Relaxed structures from a DFT study of interstitial H near the interface of Al2O3 on GaN(0001)

They can include metastable forms and reference structures, such as a clean host or a free molecule. Learned potentials proposed many of the starting structures, and made any amorphous part.

A periodic cell (Al52Ga75H5N75O79, charge +1), relaxed in r2SCAN:
286
Lattice="11.4785 0 0 -0.4415 11.47 0 -0.3313 -0.3754 23.6772" pbc="T T T"
N 7.87 5.506 0.041
N 0.791 10.086 0.031
N 8.76 2.444 0.117
N 2.52 4.004 0.076
N 10.946 4.779 0.116
N 6.554 0.143 0.241
N 0.352 1.681 0.195
N 4.744 6.273 0.173
N 6.968 8.54 0.153
N 3.91 9.37 0.183
N 1.683 7.06 0.25
N 10.045 7.837 0.283
N 9.157 10.889 0.286
N 5.625 3.216 0.429
Ga 5.134 1.343 0.73
Ga 2.164 2.191 0.725
Ga 7.497 3.77 0.737
Ga 2.533 10.613 0.746
Ga 10.5 2.998 0.779
Ga 4.228 4.547 0.806
Ga 1.207 5.246 0.804
Ga 9.59 6.018 0.809
Ga 6.558 6.746 0.793
Ga 3.474 7.589 0.826
Ga 0.339 8.357 0.834
Ga 5.677 9.799 0.842
Ga 10.968 11.333 0.807
Ga 8.307 0.723 0.875
Ga 8.687 9.082 0.893
H 5.657 3.197 1.445
N 5.184 1.419 2.72
N 2.119 2.2 2.686
N 10.507 2.967 2.727
N 7.415 3.728 2.733
N 1.226 5.259 2.743
N 6.531 6.779 2.746
N 2.539 10.62 2.709
N 10.955 11.371 2.745
N 8.288 0.689 2.795
N 4.299 4.495 2.765
N 9.614 6.015 2.756
N 3.437 7.563 2.759
N 0.353 8.328 2.766
N 8.723 9.088 2.812
N 5.651 9.846 2.773
Ga 6.515 0.168 3.405
Ga 3.424 0.924 3.378
Ga 0.356 1.692 3.374
Ga 8.741 2.474 3.41
Ga 5.642 3.21 3.44
Ga 2.537 3.975 3.394
Ga 10.94 4.747 3.399
Ga 7.849 5.505 3.397
Ga 4.761 6.282 3.391
Ga 1.671 7.042 3.401
Ga 10.061 7.802 3.402
Ga 6.96 8.563 3.424
Ga 3.868 9.356 3.386
Ga 0.795 10.107 3.411
Ga 9.182 10.878 3.414
N 6.52 0.173 5.344
N 3.42 0.929 5.327
N 0.346 1.687 5.327
N 2.534 3.977 5.343
N 10.939 4.743 5.348
N 7.848 5.514 5.339
N 4.758 6.289 5.335
N 1.661 7.036 5.344
N 10.061 7.802 5.347
N 3.865 9.354 5.333
N 8.741 2.46 5.356
N 5.642 3.218 5.354
N 6.965 8.583 5.361
N 0.782 10.099 5.35
N 9.182 10.875 5.357
Ga 11.388 -0.092 6.003
Ga 8.289 0.671 5.993
Ga 5.183 1.428 5.984
Ga 2.099 2.193 5.997
Ga 10.512 2.958 5.998
Ga 7.417 3.735 5.989
Ga 4.305 4.503 5.959
Ga 1.219 5.258 6.003
Ga 9.613 6.021 5.985
Ga 6.53 6.794 5.975
Ga 3.426 7.565 5.966
Ga 0.342 8.315 5.997
Ga 8.745 9.085 5.991
Ga 5.633 9.861 5.984
Ga 2.539 10.619 5.992
N 8.286 0.661 7.94
N 5.171 1.442 7.92
N 7.412 3.733 7.93
N 4.311 4.506 7.892
N 9.605 6.015 7.93
N 6.538 6.811 7.912
N 3.419 7.569 7.907
N 0.343 8.305 7.946
N 8.761 9.085 7.936
N 5.628 9.878 7.926
N 2.528 10.62 7.935
N -0.081 -0.104 7.954
N 2.092 2.192 7.95
N 10.516 2.947 7.952
N 1.212 5.256 7.967
Ga 5.629 3.225 8.527
Ga 4.763 6.301 8.499
Ga 6.975 8.613 8.534
Ga 6.505 0.198 8.589
Ga 3.419 0.921 8.596
Ga 0.341 1.659 8.633
Ga 8.737 2.443 8.561
Ga 2.565 3.974 8.551
Ga 10.902 4.744 8.592
Ga 7.84 5.526 8.574
Ga 1.673 7.052 8.586
Ga 10.062 7.784 8.596
Ga 3.859 9.355 8.553
Ga 0.783 10.075 8.619
Ga 9.19 10.872 8.595
N 4.774 6.324 10.415
N 6.47 0.255 10.541
N 3.392 0.916 10.547
N 8.739 2.447 10.495
N 5.624 3.243 10.454
N 2.597 3.972 10.506
N 7.809 5.53 10.532
N 10.064 7.752 10.546
N 6.982 8.664 10.463
N 3.848 9.367 10.488
N 9.207 10.882 10.538
N 0.334 1.624 10.62
N 10.875 4.74 10.565
N 1.693 7.025 10.566
N 0.791 10.013 10.578
Ga 1.224 5.213 11.01
Ga 10.477 2.923 11.144
Ga 7.391 3.715 11.051
Ga 4.373 4.562 11.066
Ga 6.501 6.864 11.079
Ga 3.482 7.582 11.101
Ga 8.766 9.105 11.104
Ga 5.623 9.918 11.078
Ga 8.274 0.665 11.196
Ga 5.116 1.526 11.203
Ga 2.109 2.205 11.176
Ga 2.529 10.598 11.201
Ga 9.534 6.019 11.273
Ga 0.334 8.233 11.255
Ga -0.519 11.263 11.303
H 8.321 0.612 12.73
O 1.132 5.021 12.844
O 6.568 7.38 12.842
O 7.322 3.349 12.875
O 4.82 4.819 12.888
O 3.865 7.496 12.905
O 9.064 8.956 12.933
O 5.311 9.987 12.889
O 4.681 2.018 12.986
O 1.829 2.425 13.008
O 10.419 3 13.083
O 9.039 6.137 13.128
O -0.259 10.699 13.098
O 2.544 10.809 13.077
O 0.226 7.849 13.161
Al 5.621 3.359 13.733
Al 8.123 7.664 13.663
Al 0.553 3.565 13.78
Al 5.278 8.376 13.81
Al 8.756 2.9 13.87
Al 4.029 6.048 13.93
Al 0.852 6.378 13.931
Al 4.136 10.878 13.954
Al 10.564 9.186 14.072
Al 1.131 11.122 14.29
Al 2.955 2.375 14.398
O 8.674 1.342 14.758
O -0.273 5.245 14.836
O 2.426 6.208 14.777
O 4.12 3.686 14.943
Al 9.366 5.747 14.888
O 6.96 8.626 14.855
O 5.571 0.462 14.971
O 4.234 9.413 14.986
O 5.078 6.853 15.076
O 9.679 7.631 15.105
O 3.098 0.717 15.158
O 0.436 0.77 15.178
O 6.646 2.987 15.22
O 8.99 4.026 15.165
O 0.722 9.618 15.236
O 9.448 10.243 15.225
O 1.423 3.119 15.323
Al 10.16 0.497 15.37
Al 7.041 1.183 15.572
O 7.557 5.969 15.603
Al 7.96 9.642 15.937
Al 6.504 7.32 16.118
Al 7.483 4.245 16.237
Al 4.528 0.831 16.45
Al 2.416 6.504 16.517
Al 0.647 1.995 16.583
Al -0.155 5.087 16.634
O 7.265 11.101 16.555
Al 4.338 3.993 16.667
Al 4.07 9.163 16.673
O 10.348 1.459 16.835
O 0.743 6.519 16.93
O 2.59 8.222 16.882
Al 0.977 9.104 16.895
O 9.73 5.836 16.973
Al 9.631 7.624 17.006
O 7.977 8.272 17.08
O 6.148 1.443 17.188
O 3.812 2.374 17.165
O 5.924 4.604 17.261
O 3.222 5.211 17.417
O 5.339 8.072 17.353
O 0.027 3.571 17.496
O 10.769 8.916 17.451
O 3.975 10.771 17.456
O 8.491 3.832 17.759
Al 9.552 2.467 18.011
Al 7.147 0.372 18.062
O 1.546 1.39 18.093
O 1.562 9.872 18.485
Al 9.055 5.378 18.689
O 8.482 1.209 18.758
Al 3.134 2.266 18.767
Al 5.899 4.719 19.045
O 9.695 7.235 19.023
Al 5.075 7.707 19.064
Al 10.256 9.302 19.13
Al 1.52 -0.028 19.225
O 2.129 3.66 19.341
O 5.902 10.822 19.255
O -0.637 11.031 19.325
Al 0.295 3.49 19.383
Al 2.936 5.315 19.352
O 4.659 6.034 19.4
O 3.75 8.834 19.433
O 8.671 10.142 19.359
Al 4.087 10.677 19.35
O 10.568 2.203 19.486
O 4.813 3.331 19.47
O 10.691 4.962 19.458
O 1.68 6.639 19.471
O 3.401 0.656 19.607
Al 1.948 8.448 19.649
Al 9.848 0.512 19.677
O 7.504 5.217 19.688
Al -0.194 6.673 19.821
O 6.499 8.112 19.944
Al 7.103 9.71 19.876
O 0.12 8.511 20.085
O 1.599 -0.255 21.143
Al 5.215 2.967 21.163
O 0.547 3.626 21.311
O 3.059 5.127 21.277
O 3.987 10.637 21.319
O 9.287 0.64 21.409
O 6.656 2.083 21.429
O 2.045 8.664 21.47
O 3.535 2.338 21.606
O 8.935 3.844 21.572
O 5.771 4.701 21.572
Al 7.576 5.117 21.646
O 10.779 6.314 21.56
O 7.232 9.764 21.648
Al 3.201 0.482 21.671
O 8.007 6.904 21.723
O 4.83 7.63 21.745
O 10.016 9.266 21.731
Al 0.479 9.6 21.762
Al 8.312 2.128 21.91
Al 2.255 3.648 21.863
Al 10.597 4.511 21.907
Al 6.631 8.069 21.89
Al 4.476 5.885 21.989
Al 3.672 9.009 22.003
Al 9.62 7.523 22.133
Al 8.759 10.482 22.145
H 6.248 -0.254 22.897
H 0.004 1.288 22.85
H 1.346 6.714 22.907
N 3.089 0.508 23.648

A periodic cell (Al52Ga75H5N75O79, net moment 1 μB), relaxed in r2SCAN:
286
Lattice="11.4785 0 0 -0.4415 11.47 0 -0.3313 -0.3754 23.6772" pbc="T T T"
N 0.793 10.088 0.033
N 8.704 2.495 0.116
N 2.496 4.009 0.067
N 10.933 4.783 0.12
N 6.959 8.582 0.137
N 6.546 0.197 0.234
N 0.324 1.687 0.186
N 4.74 6.274 0.151
N 1.677 7.061 0.245
N 3.907 9.375 0.184
N 10.04 7.84 0.281
N 9.153 10.906 0.284
Ga 7.269 3.812 0.5
Ga 5.154 1.5 0.643
Ga 2.151 2.196 0.691
Ga 4.276 4.484 0.732
Ga 2.544 10.632 0.738
Ga 10.46 3.006 0.776
Ga 1.202 5.244 0.8
Ga 9.557 6.008 0.778
Ga 6.541 6.782 0.754
Ga 3.474 7.582 0.808
Ga 0.338 8.357 0.827
Ga 5.668 9.852 0.824
Ga 10.968 11.335 0.797
Ga 8.306 0.757 0.869
Ga 8.682 9.093 0.878
N 7.036 4.059 2.429
N 5.209 1.461 2.643
N 2.155 2.191 2.663
N 10.604 2.926 2.725
H 7.771 3.367 2.722
N 4.217 4.527 2.695
N 1.19 5.268 2.742
N 9.591 5.99 2.733
N 6.493 6.87 2.715
N 3.423 7.578 2.745
N 2.55 10.622 2.703
N 10.978 11.351 2.743
N 8.339 0.619 2.795
N 0.353 8.319 2.762
N 8.734 9.056 2.8
N 5.647 9.893 2.761
Ga 3.464 0.927 3.334
Ga 5.529 3.252 3.312
Ga 7.796 5.592 3.34
Ga 4.745 6.29 3.341
Ga 6.534 0.211 3.377
Ga 0.433 1.656 3.367
Ga 2.503 3.982 3.36
Ga 10.92 4.725 3.393
Ga 1.67 7.037 3.389
Ga 10.065 7.773 3.382
Ga 6.949 8.61 3.406
Ga 3.878 9.362 3.366
Ga 0.816 10.091 3.402
Ga 9.221 10.817 3.409
Ga 8.958 2.294 3.541
N 6.544 0.17 5.327
N 3.454 0.92 5.297
N 0.386 1.663 5.328
N 5.661 3.215 5.268
N 2.548 3.968 5.321
N 10.953 4.72 5.349
N 7.855 5.495 5.288
N 4.767 6.279 5.299
N 1.675 7.025 5.338
N 10.077 7.775 5.335
N 6.979 8.576 5.35
N 3.882 9.343 5.319
N 0.805 10.083 5.347
N 9.214 10.841 5.358
N 8.818 2.393 5.458
Ga 5.212 1.437 5.947
Ga 7.44 3.702 5.923
Ga 4.328 4.49 5.92
Ga 6.537 6.779 5.944
Ga 3.442 7.555 5.947
Ga 8.312 0.613 6.019
Ga 2.138 2.181 5.981
Ga 10.577 2.939 6.04
Ga 1.236 5.247 5.991
Ga 9.62 5.994 5.964
Ga 0.357 8.3 5.988
Ga 8.764 9.056 5.981
Ga 5.645 9.856 5.963
Ga 2.564 10.614 5.975
Ga -0.504 11.361 6.006
N 5.195 1.435 7.894
N 2.119 2.181 7.94
N 7.433 3.718 7.885
N 4.329 4.495 7.864
N 9.62 5.997 7.915
N 6.555 6.795 7.888
N 3.439 7.558 7.897
N 0.36 8.294 7.942
N 8.782 9.066 7.929
N 5.645 9.864 7.909
N 2.549 10.614 7.924
N -0.056 -0.115 7.96
N 8.308 0.631 7.956
N 10.555 2.934 7.984
N 1.232 5.244 7.962
Ga 8.756 2.43 8.54
Ga 5.655 3.22 8.498
Ga 2.588 3.962 8.544
Ga 4.782 6.285 8.484
Ga 6.992 8.597 8.515
Ga 3.877 9.346 8.541
Ga 6.521 0.182 8.571
Ga 3.444 0.915 8.587
Ga 10.923 4.737 8.595
Ga 7.855 5.505 8.552
Ga 1.692 7.04 8.576
Ga 10.08 7.764 8.588
Ga 0.809 10.063 8.617
Ga 9.217 10.851 8.597
Ga 0.378 1.645 8.651
N 5.646 3.242 10.425
N 4.794 6.308 10.406
N 7.002 8.651 10.446
N 6.497 0.236 10.514
N 3.414 0.912 10.541
N 8.753 2.438 10.481
N 2.614 3.961 10.505
N 7.827 5.518 10.515
N 10.083 7.737 10.541
N 3.866 9.361 10.48
N 9.234 10.869 10.537
N 0.364 1.619 10.642
N 10.889 4.733 10.566
N 1.71 7.016 10.56
N 0.816 10.004 10.581
Ga 7.406 3.705 11.047
Ga 1.24 5.203 11.007
Ga 10.488 2.914 11.143
Ga 4.391 4.545 11.064
Ga 6.523 6.854 11.068
Ga 3.502 7.573 11.085
Ga 8.786 9.093 11.093
Ga 5.645 9.906 11.061
Ga 8.294 0.654 11.18
Ga 5.16 1.511 11.171
Ga 2.141 2.2 11.213
Ga 2.552 10.599 11.209
Ga 9.545 6.006 11.278
Ga 0.352 8.223 11.254
Ga -0.495 11.256 11.305
H 8.326 0.602 12.714
O 1.116 5.025 12.839
O 6.591 7.374 12.831
O 4.797 1.94 12.94
O 7.325 3.365 12.872
O 4.783 4.777 12.907
O 3.887 7.496 12.887
O 9.082 8.956 12.922
O 5.347 9.984 12.875
O 1.843 2.452 13.049
O 10.402 2.999 13.081
O 9.038 6.125 13.134
O -0.239 10.703 13.098
O 2.567 10.834 13.093
O 0.233 7.85 13.162
Al 5.609 3.312 13.738
Al 8.146 7.668 13.662
Al 0.514 3.589 13.79
Al 5.301 8.37 13.803
Al 8.735 2.901 13.882
Al 4.031 6.055 13.917
Al 0.844 6.376 13.936
Al 4.179 10.882 13.931
Al 10.575 9.199 14.07
Al 1.139 11.143 14.307
Al 2.844 2.408 14.532
O 8.652 1.332 14.749
O -0.286 5.232 14.822
O 2.431 6.198 14.76
O 6.967 8.618 14.848
Al 9.343 5.734 14.913
O 5.531 0.468 15.004
O 4.117 3.611 14.989
O 4.254 9.412 14.966
O 5.086 6.85 15.059
O 9.653 7.625 15.098
O 0.416 0.788 15.169
O 3.036 0.752 15.223
O 6.646 2.981 15.223
O 8.977 4.015 15.183
O 0.717 9.629 15.231
O 9.441 10.244 15.213
Al 10.143 0.5 15.365
O 1.358 3.152 15.363
Al 7.019 1.176 15.583
O 7.531 5.942 15.648
Al 7.956 9.643 15.938
Al 6.502 7.318 16.124
Al 7.457 4.223 16.285
Al 4.493 0.844 16.493
Al 2.422 6.497 16.505
Al 0.62 1.976 16.63
Al -0.157 5.067 16.626
O 7.248 11.097 16.554
Al 4.343 3.968 16.722
Al 4.07 9.161 16.656
O 10.324 1.434 16.841
O 2.587 8.221 16.844
O 9.731 5.83 16.949
O 0.745 6.501 16.895
Al 0.977 9.104 16.887
Al 9.623 7.617 17.013
O 7.97 8.274 17.077
O 6.14 1.447 17.197
O 3.805 2.373 17.269
O 5.327 8.06 17.343
O 5.918 4.532 17.366
O 3.226 5.218 17.409
O 10.767 8.912 17.428
O -0.029 3.553 17.5
O 3.973 10.756 17.45
O 8.499 3.825 17.767
Al 9.559 2.467 18.017
Al 7.14 0.379 18.071
O 1.508 1.403 18.116
O 1.549 9.86 18.47
Al 9.056 5.372 18.678
O 8.486 1.2 18.753
Al 3.261 2.32 18.951
O 9.695 7.236 18.989
Al 5.063 7.691 19.057
Al 10.261 9.313 19.109
Al 1.524 -0.018 19.202
Al 5.878 4.654 19.198
O 5.896 10.814 19.247
O 2.111 3.692 19.33
O 8.673 10.134 19.347
O -0.639 11.031 19.299
Al 0.293 3.484 19.382
O 10.698 4.974 19.433
Al 2.916 5.327 19.364
O 4.633 6.027 19.413
O 3.737 8.823 19.418
Al 4.083 10.661 19.351
O 10.556 2.205 19.499
O 1.665 6.652 19.455
O 3.383 0.601 19.584
Al 1.935 8.454 19.649
Al 9.853 0.512 19.674
O 4.782 3.282 19.651
O 7.528 5.237 19.679
Al -0.204 6.676 19.81
O 6.484 8.12 19.931
Al 7.103 9.709 19.862
O 0.104 8.513 20.079
O 1.567 -0.278 21.131
O 6.716 2.107 21.331
O 0.516 3.638 21.301
O 3.036 5.136 21.293
O 3.969 10.632 21.319
O 9.313 0.648 21.41
O 3.354 2.285 21.509
Al 5.204 2.946 21.51
O 5.799 4.788 21.484
O 2.034 8.656 21.469
O 8.947 3.873 21.559
Al 7.599 5.175 21.604
O 10.773 6.325 21.551
O 7.231 9.787 21.63
Al 3.148 0.461 21.665
O 8.023 6.966 21.684
O 4.824 7.653 21.736
O 10.02 9.283 21.738
Al 0.468 9.597 21.762
Al 8.334 2.149 21.885
Al 2.211 3.649 21.857
Al 10.59 4.526 21.915
Al 6.625 8.095 21.878
Al 4.471 5.905 21.964
Al 3.66 9.014 22.006
Al 9.626 7.545 22.132
Al 8.757 10.496 22.143
H -0.025 1.284 22.841
H 6.272 -0.212 22.89
H 1.341 6.707 22.902
N 3.084 0.515 23.639
N 5.189 2.878 23.559
N 7.52 5.185 23.632

A periodic cell (Al52Ga75H5N75O79, charge +1), relaxed in HSE06:
286
Lattice="11.4785 0 0 -0.4415 11.47 0 -0.3313 -0.3754 23.6772" pbc="T T T"
N 7.868 5.505 0.046
N 0.789 10.085 0.034
N 8.759 2.444 0.123
N 2.521 4.004 0.076
N 10.946 4.778 0.119
N 6.553 0.143 0.247
N 0.352 1.681 0.201
N 4.741 6.273 0.174
N 6.966 8.541 0.156
N 3.908 9.37 0.182
N 1.682 7.061 0.256
N 10.044 7.836 0.284
N 9.157 10.889 0.284
N 5.623 3.216 0.44
Ga 5.134 1.345 0.734
Ga 2.164 2.192 0.727
Ga 7.493 3.769 0.738
Ga 2.532 10.614 0.745
Ga 10.499 2.998 0.782
Ga 4.229 4.546 0.806
Ga 1.207 5.246 0.805
Ga 9.589 6.018 0.808
Ga 6.557 6.747 0.792
Ga 3.472 7.59 0.827
Ga 0.338 8.357 0.836
Ga 5.675 9.799 0.844
Ga 10.966 11.333 0.808
Ga 8.307 0.721 0.877
Ga 8.687 9.082 0.891
H 5.655 3.197 1.453
N 5.186 1.422 2.723
N 2.12 2.201 2.688
N 10.507 2.968 2.73
N 7.414 3.728 2.735
N 1.227 5.26 2.745
N 6.531 6.78 2.745
N 2.54 10.621 2.708
N 10.956 11.372 2.746
N 8.291 0.689 2.796
N 4.3 4.496 2.766
N 9.615 6.016 2.756
N 3.438 7.564 2.76
N 0.354 8.329 2.768
N 8.725 9.088 2.811
N 5.651 9.847 2.774
Ga 6.517 0.169 3.405
Ga 3.426 0.925 3.379
Ga 0.357 1.692 3.374
Ga 8.742 2.475 3.409
Ga 5.642 3.212 3.445
Ga 2.539 3.976 3.395
Ga 10.942 4.748 3.4
Ga 7.85 5.506 3.395
Ga 4.763 6.283 3.391
Ga 1.672 7.042 3.402
Ga 10.061 7.803 3.401
Ga 6.961 8.563 3.422
Ga 3.869 9.357 3.386
Ga 0.796 10.108 3.411
Ga 9.184 10.878 3.414
N 6.523 0.175 5.344
N 3.422 0.931 5.327
N 0.35 1.688 5.327
N 2.537 3.979 5.343
N 10.943 4.745 5.349
N 7.852 5.516 5.337
N 4.761 6.29 5.335
N 1.665 7.038 5.346
N 10.064 7.804 5.347
N 3.868 9.355 5.333
N 8.745 2.462 5.354
N 5.645 3.22 5.356
N 6.969 8.583 5.359
N 0.786 10.101 5.351
N 9.187 10.876 5.356
Ga 11.393 -0.09 6.004
Ga 8.294 0.673 5.988
Ga 5.186 1.429 5.982
Ga 2.102 2.196 5.997
Ga 10.516 2.959 5.997
Ga 7.422 3.737 5.986
Ga 4.307 4.505 5.959
Ga 1.222 5.26 6.004
Ga 9.616 6.023 5.983
Ga 6.533 6.795 5.973
Ga 3.429 7.567 5.966
Ga 0.346 8.317 5.996
Ga 8.748 9.087 5.988
Ga 5.636 9.861 5.979
Ga 2.543 10.621 5.992
N 8.294 0.665 7.934
N 5.176 1.444 7.918
N 7.418 3.737 7.924
N 4.313 4.51 7.892
N 9.611 6.018 7.928
N 6.542 6.812 7.91
N 3.425 7.571 7.909
N 0.348 8.309 7.945
N 8.766 9.087 7.933
N 5.633 9.877 7.921
N 2.533 10.623 7.934
N -0.074 -0.1 7.955
N 2.097 2.196 7.95
N 10.523 2.949 7.951
N 1.218 5.258 7.968
Ga 5.635 3.23 8.519
Ga 4.768 6.301 8.5
Ga 6.98 8.614 8.529
Ga 6.513 0.197 8.576
Ga 3.423 0.925 8.595
Ga 0.349 1.663 8.638
Ga 8.742 2.448 8.553
Ga 2.569 3.976 8.554
Ga 10.907 4.746 8.589
Ga 7.846 5.528 8.57
Ga 1.677 7.054 8.585
Ga 10.068 7.787 8.592
Ga 3.864 9.359 8.55
Ga 0.789 10.079 8.62
Ga 9.196 10.875 8.59
N 5.632 3.251 10.442
N 4.782 6.322 10.417
N 6.486 0.25 10.523
N 3.399 0.922 10.546
N 8.745 2.455 10.485
N 2.601 3.975 10.51
N 7.815 5.534 10.527
N 10.072 7.755 10.543
N 6.99 8.666 10.457
N 3.853 9.372 10.485
N 9.218 10.884 10.535
N 0.345 1.631 10.629
N 10.879 4.744 10.561
N 1.699 7.028 10.565
N 0.8 10.016 10.581
Ga 7.395 3.719 11.049
Ga 1.227 5.216 11.009
Ga 10.48 2.928 11.142
Ga 4.379 4.559 11.068
Ga 6.51 6.869 11.074
Ga 3.49 7.585 11.092
Ga 8.775 9.108 11.098
Ga 5.631 9.92 11.068
Ga 8.284 0.673 11.178
Ga 5.14 1.523 11.178
Ga 2.122 2.211 11.195
Ga 2.537 10.607 11.204
Ga 9.538 6.023 11.268
Ga 0.341 8.235 11.254
Ga -0.509 11.267 11.3
H 8.333 0.646 12.718
O 1.111 5.029 12.842
O 6.579 7.387 12.837
O 7.324 3.366 12.871
O 4.793 4.796 12.903
O 3.879 7.502 12.894
O 9.075 8.96 12.928
O 5.322 9.988 12.88
O 4.76 1.965 12.951
O 1.837 2.45 13.032
O 10.409 3.005 13.08
O 9.043 6.146 13.126
O -0.248 10.703 13.1
O 2.551 10.82 13.085
O 0.232 7.854 13.163
Al 5.611 3.325 13.725
Al 8.134 7.671 13.659
Al 0.529 3.582 13.78
Al 5.289 8.38 13.803
Al 8.741 2.901 13.87
Al 4.036 6.063 13.919
Al 0.848 6.382 13.935
Al 4.152 10.882 13.936
Al 10.571 9.194 14.068
Al 1.132 11.125 14.3
Al 2.878 2.388 14.483
O 8.667 1.341 14.755
O -0.28 5.247 14.833
O 2.432 6.205 14.767
O 6.967 8.627 14.85
Al 9.358 5.75 14.886
O 5.554 0.459 14.983
O 4.114 3.631 14.958
O 4.244 9.417 14.976
O 5.084 6.861 15.065
O 9.671 7.63 15.104
O 3.065 0.728 15.185
O 0.424 0.773 15.183
O 6.652 2.982 15.213
O 8.987 4.03 15.161
O 0.716 9.622 15.243
O 9.449 10.244 15.22
O 1.373 3.131 15.345
Al 10.149 0.497 15.368
Al 7.031 1.18 15.569
O 7.556 5.969 15.614
Al 7.965 9.641 15.931
Al 6.508 7.326 16.109
Al 7.484 4.243 16.235
Al 4.519 0.823 16.453
Al 2.419 6.492 16.511
O 7.266 11.099 16.545
Al 0.616 1.984 16.601
Al -0.163 5.076 16.63
Al 4.346 3.972 16.677
Al 4.067 9.156 16.66
O 10.333 1.448 16.84
O 0.75 6.496 16.92
O 2.587 8.215 16.868
Al 0.974 9.096 16.895
O 9.73 5.834 16.974
Al 9.626 7.619 17.003
O 7.976 8.276 17.075
O 6.143 1.433 17.184
O 3.804 2.361 17.181
O 5.926 4.589 17.264
O 5.336 8.069 17.347
O 3.228 5.201 17.412
O -0.003 3.562 17.507
O 10.77 8.902 17.454
O 3.969 10.76 17.454
O 8.492 3.831 17.759
Al 9.551 2.466 18.015
Al 7.145 0.364 18.054
O 1.527 1.388 18.107
O 1.554 9.862 18.486
Al 9.054 5.374 18.689
O 8.478 1.201 18.753
Al 3.112 2.258 18.773
Al 5.897 4.722 19.046
O 9.693 7.228 19.021
Al 5.07 7.71 19.06
Al 10.255 9.295 19.132
Al 1.513 -0.039 19.231
O 5.898 10.816 19.248
O 2.117 3.659 19.341
Al 2.937 5.309 19.349
Al 4.079 10.67 19.344
O -0.644 11.024 19.331
Al 0.284 3.487 19.39
O 4.656 6.037 19.393
O 3.742 8.83 19.432
O 8.67 10.135 19.37
O 10.557 2.198 19.493
O 4.807 3.342 19.473
O 10.684 4.959 19.465
O 1.675 6.635 19.47
O 3.388 0.647 19.604
Al 9.839 0.506 19.678
O 7.503 5.213 19.689
Al 1.941 8.443 19.652
Al -0.2 6.668 19.821
O 6.487 8.118 19.948
Al 7.098 9.711 19.881
O 0.114 8.505 20.09
O 1.595 -0.262 21.144
Al 5.209 2.976 21.16
O 0.545 3.628 21.314
O 3.062 5.122 21.274
O 3.979 10.634 21.314
O 9.274 0.638 21.409
O 6.652 2.102 21.437
O 2.04 8.661 21.47
O 3.53 2.334 21.599
O 8.932 3.845 21.581
O 5.768 4.708 21.572
Al 7.574 5.116 21.649
O 10.771 6.312 21.561
Al 3.196 0.476 21.67
O 8.001 6.904 21.726
O 4.826 7.63 21.748
O 10.015 9.263 21.736
O 7.229 9.761 21.65
Al 0.477 9.597 21.765
Al 8.306 2.131 21.917
Al 2.254 3.648 21.862
Al 10.593 4.512 21.91
Al 6.626 8.068 21.892
Al 4.474 5.885 21.99
Al 3.666 9.009 22
Al 9.614 7.521 22.135
Al 8.756 10.479 22.143
H 6.247 -0.257 22.905
H 0.002 1.289 22.86
H 1.344 6.715 22.916
N 3.09 0.509 23.649
